Relaxed crystal structures

La2Hf2O7 (P21/c), relaxed in r2SCAN:
{"group": "P2_1/c", "cell": {"a": 5.676, "b": 9.568, "c": 14.739, "beta": 116.85}, "sites": [["La", "4e", -0.0021, 0.2192, 0.3011], ["La", "4e", 0.351, 0.0644, 0.5975], ["Hf", "4e", 0.2506, 0.7687, -0.0223], ["Hf", "4e", 0.3666, 0.4379, 0.6561], ["O", "4e", 0.055, 0.6531, 0.0369], ["O", "4e", 0.4039, 0.7814, 0.8758], ["O", "4e", 0.2255, 0.563, 0.7284], ["O", "4e", 0.2785, -0.03, 0.7305], ["O", "4e", 0.1216, 0.2225, 0.1521], ["O", "4e", 0.2929, 0.548, 0.5348], ["O", "4e", 0.4353, 0.1427, 0.4386]]}
